Relaxed structures: amorphous Ta45Si35La20 oxynitride with 34% N

A learned potential made each cell by melting and quenching, and set its density. DFT then relaxed only the atoms.

A cell of the glass (La6N17O34Si9Ta13), relaxed in r2SCAN:
79
Lattice="10.3854 0 0 0 10.3854 0 0 0 10.3854" pbc="T T T"
O 0.226 4.637 0.139
O 5.929 7.832 0.057
Ta 7.957 0.189 0.263
O 7.437 2.114 0.295
Ta 9.506 2.789 0.444
Si 9.403 7.587 0.371
O 5.964 0.015 0.692
Ta 6.615 6.302 0.739
O 4.128 3.266 0.967
N 9.535 0.981 1.141
Si 3.767 4.827 1.085
O 8.541 8.795 1.071
O 0.139 7.014 1.407
O 8.286 3.998 1.658
N 4.965 5.821 1.839
O 1.814 0.73 1.863
Ta 0.647 5.165 1.944
O 0.559 3.117 1.963
N 2.555 5.424 2.238
La 6.019 2.348 2.346
O 7.598 6.406 2.491
Si 8.225 4.937 3.004
Si 3.819 6.431 3.013
O 3.475 8.039 3.032
Ta 0.953 1.504 3.281
N 9.841 5.182 3.529
O 7 4.188 3.84
O 7.405 0.828 3.881
O 9.572 2.568 4.054
La 8.162 8.406 4.205
O 2.229 10.271 4.235
N 10.08 0.16 4.338
Si 3.393 9.085 4.35
N 1.864 2.783 4.544
N 4.873 2.872 4.565
N 4.247 6.006 4.619
O 4.848 9.691 4.633
Si 8.768 1.28 4.677
Ta 0.265 4.102 5.217
Ta 5.546 4.61 5.199
O 7.077 6.423 5.189
Si 3.359 2.82 5.443
N 2.583 8.229 5.634
N 1.391 5.457 5.736
Ta 0.87 9.536 5.692
N 9.938 8.174 5.836
La 5.849 0.633 6.239
O 9.07 4.882 6.185
Ta 2.985 6.409 6.205
N 8.381 1.6 6.31
O 7.569 9.255 6.304
O 3.722 4.19 6.403
Si 7.755 5.82 6.53
O 3.436 1.646 6.59
O 0.409 3.073 6.969
N 6.568 4.591 6.969
N 0.384 10.369 7.339
Ta 8.94 8.712 7.488
Ta 9.627 1.672 7.716
O 4.299 6.614 7.724
N 8.294 6.911 7.695
O 1.919 6.508 8.125
O 5.409 9.663 8.227
La 10.223 5.45 8.317
O 5.587 2.267 8.379
Ta 6.837 3.588 8.649
La 3.179 2.535 8.75
N 8.56 0.051 8.884
N 8.739 3.233 8.861
Si 3.287 6.668 8.989
O 10.106 8.113 9.38
O 0.629 2.029 9.54
O 3.365 0.421 9.754
O 3.341 8.049 9.846
O 3.367 5.297 9.922
Ta 4.753 9.478 9.854
O 6.249 4.832 9.959
O 8.426 6.363 10.348
La 1.042 10.212 10.264

A cell of the glass (La5N18O35Si11Ta13), relaxed in r2SCAN:
82
Lattice="10.4863 0 0 0 10.4863 0 0 0 10.4863" pbc="T T T"
N 6.313 5.13 0.013
N 6.975 1.346 0.35
La 2.275 3.603 0.423
Ta 6.136 10.021 0.355
Ta 6.174 3.172 0.5
O 5.92 8.036 0.511
N 2.653 8.574 0.626
O 1.405 5.682 0.92
O 9.241 5.331 1.042
Ta 10.383 6.836 1.064
O 4.391 0.323 1.155
N 1.788 0.914 1.18
O 4.535 3.159 1.256
Si 0.037 1.156 1.388
Ta 5.931 6.472 1.477
O 9.012 8.171 1.531
N 10.445 2.856 1.849
O 7.619 3.509 1.882
Si 9.139 4.028 2.039
N 4.132 6.259 2.19
N 6.84 9.768 2.323
Ta 2.904 7.723 2.37
Si 8.544 9.395 2.515
N 9.758 0.154 2.555
O 0.867 7.466 2.626
Ta 3.101 0.865 2.739
N 6.971 6.612 3.081
N 2.57 2.676 3.241
N 3.92 9.214 3.243
O 9.726 4.581 3.493
Si 5.569 9.899 3.48
N 5.033 1.032 3.8
Ta 0.79 3.192 3.772
O 1.8 10.441 3.846
O 8.899 8.912 4.081
O 2.645 7.226 4.437
La 3.898 5.005 4.523
Ta 10.303 10.263 4.607
O 0.283 1.755 4.797
O 6.069 9.065 4.804
La 0.114 6.56 4.894
Ta 6.882 7.293 4.852
O 1.49 4.505 4.964
Ta 2.766 9.063 5.265
Si 4.816 1.353 5.44
O 5.553 6.214 5.511
N 0.86 8.976 5.647
O 8.449 6.949 5.85
O 4.782 2.94 5.972
O 9.178 0.244 6.137
N 3.598 0.313 6.082
O 8.113 2.748 6.143
O 6.011 0.915 6.542
N 3.885 8.294 6.771
Si 9.077 1.691 6.947
O 3.157 5.58 6.866
La 2.159 2.344 7.147
O 0.445 6.233 7.193
O 6.733 8.771 7.31
Ta 5.179 9.708 7.345
O 0.054 2.105 7.423
Ta 6.594 2.789 7.408
Si 3.908 6.861 7.679
O 6.914 4.618 7.77
Si 1.759 5.676 7.904
La 8.968 8.21 7.89
N 8.039 1.636 8.314
O 5.29 6.528 8.4
O 1.735 4.235 8.622
N 2.599 6.877 8.805
Si 6.642 5.766 8.916
O 1.869 9.59 8.918
O 7.931 6.701 9.011
O 5.689 2.803 9.084
N 4.805 10.038 9.225
O 2.809 1.746 9.284
Si 1.881 8.114 9.673
Si 8.252 0.901 9.814
O 7.832 9.766 9.784
O 0.275 7.715 9.863
Ta 3.015 0.081 10.142
O 9.767 1.018 10.413

A cell of the glass (La5N18O33Si10Ta13), relaxed in r2SCAN:
79
Lattice="10.3592 0 0 0 10.3592 0 0 0 10.3592" pbc="T T T"
O 9.821 6.272 0.007
O 8.615 3.437 0.14
N 7.581 10.062 0.136
O 0.063 9.634 0.438
O 5.998 5.939 0.683
N 0.543 1.9 0.993
Ta 5.817 0.11 1.213
La 2.984 2.926 1.297
O 4.967 8.861 1.459
N 3.263 5.374 1.629
Ta 8.822 9.544 1.598
O 5.193 1.849 1.678
Si 9.598 6.288 1.715
La 6.98 3.828 1.784
N 8.585 7.669 1.831
O 0.761 6.292 2.195
O 1.994 0.541 2.467
O 8.967 4.992 2.492
Si 0.525 1.394 2.62
N 7.115 10.109 2.763
N 9.621 0.333 3.056
Ta 2.305 5.903 3.248
O 2.367 7.879 3.187
La 5.806 7.728 3.372
O 5.947 5 3.454
O 8.238 2.601 3.644
N 0.84 2.637 3.791
N 3.288 3.889 3.845
Ta 2.455 9.615 3.787
N 4.306 9.622 4.054
Ta 7.921 0.746 4.232
O 3.999 6.308 4.305
Si 4.669 4.767 4.418
Ta 9.574 3.9 4.519
Si 2.323 2.775 4.73
N 0.862 5.296 4.776
O 3.044 1.292 4.935
O 6.195 1.55 5.114
O 1.164 9.528 5.168
O 8.36 5.239 5.257
O 6.563 9.541 5.363
Ta 4.768 0.352 5.592
O 8.992 0.095 5.773
O 5.122 4.283 5.891
O 6.562 7.101 5.947
N 9.444 2.895 6.135
O 2.119 3.36 6.283
Si 7.903 6.241 6.427
Ta 10.338 8.866 6.518
Ta 1.589 5.169 6.562
O 9.057 7.416 6.572
Si 6.197 8.566 6.656
N 4.519 8.932 6.803
O 3.134 6.103 6.876
O 1.356 7.812 7.16
O 4.273 1.288 7.366
Ta 9.304 1.443 7.372
La 5.82 3.44 7.693
O 7.451 5.529 7.817
Ta 3.218 7.872 8.044
N 7.064 8.927 8.044
N 0.011 10.106 7.955
O 7.499 1.334 8.111
O 0.406 5.316 8.052
Si 3.817 0.553 8.798
N 2.644 9.63 8.804
N 0.011 2.058 8.87
Si 6.874 10.332 8.941
O 4.786 7.246 9.041
N 2.336 6.547 9.541
Ta 1.011 0.415 9.601
N 5.337 0.409 9.562
O 4.364 4.123 9.617
Si 0.858 5.704 9.604
O 2.793 1.521 9.7
La 7.386 7.147 9.671
Si 10.145 3.002 10.303
O 0.954 4.212 10.323
Ta 4.105 5.834 10.328

A cell of the glass (La6N17O34Si9Ta13), relaxed in r2SCAN:
79
Lattice="10.3854 0 0 0 10.3854 0 0 0 10.3854" pbc="T T T"
O 9.555 8.048 0.006
O 1.632 9.342 0.23
Ta 9.132 4.694 0.253
O 6.934 9.043 0.251
Ta 6.461 0.809 0.556
Si 9.484 1.932 0.77
N 0.477 5.25 0.774
N 8.42 0.626 0.945
N 0.77 1.492 0.936
Ta 8.618 9.016 1.223
O 4.865 10.351 1.339
Si 3.8 6.973 1.391
O 6.231 2.388 1.483
O 7.937 5.546 1.451
N 5.342 6.396 1.67
O 9.165 3.146 1.816
O 2.948 5.653 1.837
La 4.625 3.933 2.04
Ta 1.521 8.849 2.074
N 3.443 8.323 2.381
Si 1.527 1.672 2.49
N 10.175 9.614 2.546
O 2.108 3.206 2.576
Ta 1.225 5.162 2.565
N 2.478 0.253 2.713
Si 4.038 9.886 2.692
Ta 6.817 6.464 2.75
O 8.059 7.985 2.751
O 0.995 7.126 2.863
O 0.38 1.575 3.702
N 6.647 4.862 3.943
O 10.184 4.991 3.86
Si 10.033 0.12 3.956
O 4.921 10.045 4.035
La 8.544 3.355 4.188
O 8.521 0.683 4.325
O 2.675 5.285 4.381
O 6.212 7.296 4.562
La 9.756 7.06 5.105
O 0.073 9.492 5.16
Si 6.372 5.864 5.372
O 3.595 8.002 5.521
Si 7.854 0.528 5.824
O 6.832 1.791 5.886
Ta 3.062 6.228 5.894
Ta 5.034 9.284 5.89
O 7.056 9.547 5.996
O 4.986 5.539 6.185
O 1.22 6.523 6.347
O 1.534 0.878 6.393
N 7.754 5.957 6.381
N 9.113 3.495 6.733
N 4.265 0.34 6.912
O 9.053 0.697 6.91
Ta 0.508 9.733 7.205
O 9.75 8.179 7.37
Ta 5.837 2.175 7.549
N 4.124 3.041 7.462
Si 8.128 4.684 7.503
O 5.417 8.356 7.524
Ta 2.825 1.641 7.591
O 3.133 5.728 7.856
O 1.964 8.827 7.931
Ta 9.965 2.32 7.981
O 1.359 2.942 8.044
N 6.628 3.87 7.974
Ta 4.844 4.908 8.514
La 7.621 7.719 8.464
N 0.207 0.428 8.809
La 1.093 6.681 8.85
N 8.915 5.48 8.868
O 5.886 6.311 9.045
N 6.048 1.063 9.121
La 4.172 9.203 9.226
O 2.805 0.926 9.428
N 9.243 2.821 9.699
Si 1.32 0.487 10.064
O 4.41 4.182 10.135
O 3.267 7.281 10.274

A cell of the glass (La6N18O34Si11Ta12), relaxed in r2SCAN:
81
Lattice="10.4777 0 0 0 10.4777 0 0 0 10.4777" pbc="T T T"
Ta 2.631 6.651 0.15
N 9.673 9.815 0.186
N 5.04 1.945 0.402
O 1.26 8.012 0.376
Si 3.685 0.976 0.508
O 8.377 4.826 0.512
O 2.304 1.943 0.748
O 3.363 4.854 0.704
O 6.804 7.004 0.704
Si 10.164 8.301 0.74
N 7.635 1.258 0.846
Ta 9.26 0.863 1.614
N 10.241 2.759 1.615
O 3.81 0.147 1.897
Si 1.344 2.207 2.11
O 2.78 6.796 2.095
Ta 9.034 4.312 2.249
Si 6.624 6.919 2.325
O 10.135 8.267 2.348
O 0.974 0.708 2.607
Ta 3.706 5.004 2.609
La 5.989 1.421 2.747
N 5.336 5.95 2.794
La 2.299 9.209 2.793
O 6.429 8.414 2.925
N 2.146 3.429 3.013
O 0.048 5.238 3.078
N 7.874 6.015 3.079
N 7.773 3.353 3.274
O 8.62 0.565 3.354
O 4.957 3.592 3.446
Ta 6.547 4.657 3.983
Ta 1.384 4.502 4.396
La 9.511 7.339 4.418
N 5.019 10.174 4.376
Si 6.046 8.87 4.474
N 2.887 5.647 4.57
O 2.557 8.55 4.984
O 7.528 9.25 5.087
N 5.445 7.555 5.431
N 10.319 9.649 5.367
O 10.083 4.859 5.504
Ta 8.758 0.202 5.614
Si 5.018 0.642 5.745
O 3.849 1.862 5.681
O 6.362 1.554 5.795
N 1.344 3.089 5.858
N 6.612 4.85 5.904
Ta 3.662 7.035 5.966
N 9.135 2.146 6.066
Si 10.192 3.431 6.274
O 0.788 7.231 6.307
O 8.286 7.099 6.485
Ta 1.352 9.137 6.492
Si 2.461 1.997 6.552
O 1.9 0.499 6.745
Ta 6.574 6.581 6.96
O 4.459 5.808 7.159
O 4.756 10.424 7.193
La 5.361 3.277 7.305
O 3.13 8.287 7.407
N 8.707 0.033 7.642
O 2.967 2.699 7.94
O 9.932 3.828 7.879
La 10.073 6.396 7.986
Ta 8.754 1.977 8.067
O 5.888 7.963 8.126
O 0.39 9.107 8.264
Ta 4.65 9.29 8.736
N 6.989 2.297 8.78
O 7.545 5.948 8.755
Si 9.916 10.26 8.992
N 10.245 1.461 9.207
O 1.458 5.695 9.415
La 1.359 3.278 9.515
O 6.039 10.261 9.599
O 3.373 10.444 9.739
O 3.932 7.737 9.949
Si 6.411 1.355 10.096
Si 7.907 6.226 10.306
O 9.305 7.142 10.338

A cell of the glass (La6N17O34Si9Ta13), relaxed in r2SCAN:
79
Lattice="10.3854 0 0 0 10.3854 0 0 0 10.3854" pbc="T T T"
N 0.263 5.15 0.038
N 8.205 0.092 0.087
Si 3.91 9.903 0.116
N 8.55 2.954 0.234
N 9.994 7.927 0.3
Si 0.924 6.807 0.382
O 5.206 0.523 0.538
Ta 7.076 1.637 0.506
O 0.696 2.468 0.602
Si 10.018 3.751 0.836
O 6.874 8.435 0.835
Ta 8.993 9.034 1.376
O 4.25 4.22 1.62
N 2.02 7.035 1.551
O 6.795 5.532 1.675
N 3.675 9.417 1.754
O 6.524 1.505 2.304
O 3.337 1.727 2.392
O 9.931 3.893 2.446
Si 3.12 7.889 2.388
O 4.536 6.952 2.526
O 9.97 10.204 2.513
Ta 6.538 7.669 2.561
Ta 4.726 0.541 2.704
N 8.417 7.841 2.88
La 0.811 1.903 3.117
Ta 4.755 4.977 3.163
N 6.078 9.228 3.602
O 3.089 5.121 4.004
O 2.77 8.27 3.987
La 9.126 5.492 4.121
O 6.313 6.254 4.162
O 5.225 3.485 4.26
O 0.474 6.864 4.301
N 4.518 0.601 4.717
La 8.784 9.612 4.701
O 9.596 1.565 4.759
N 0.81 3.869 5.131
Si 5.629 9.707 5.207
Si 2.276 4.702 5.394
Ta 1.625 7.73 5.403
Si 6.493 6.933 5.689
O 8.006 7.439 5.721
Ta 4.668 2.33 5.838
O 5.368 8.145 5.937
O 3.307 3.588 6.043
N 8.497 4.065 6.049
O 0.176 8.843 6.049
N 6.823 0.106 6.1
Ta 9.961 2.801 6.192
O 1.251 1.208 6.43
N 2.224 6.112 6.374
O 6.152 5.64 6.659
N 6.241 2.81 6.924
Si 7.153 4.317 7.046
O 2.58 8.959 7.014
O 3.814 1.326 7.316
Si 7.059 1.279 7.276
O 10.042 6.04 7.526
N 8.708 1.536 7.62
Ta 2.222 0.298 7.661
N 0.329 3.156 8.245
La 3.823 6.846 8.172
La 9.692 8.158 8.169
O 7.335 8.222 8.397
Ta 0.902 5.055 8.491
O 7.538 4.697 8.61
O 0.521 0.166 8.8
O 6.448 0.806 8.754
O 2.782 4.606 8.791
Ta 9.804 1.713 9.145
O 1.528 6.97 9.191
N 4.624 8.812 9.426
Ta 6.469 9.34 9.494
O 2.877 0.514 9.717
O 5.249 5.773 9.698
O 5.789 3.064 10.219
La 3.266 2.947 10.307
Ta 6.589 4.77 10.283
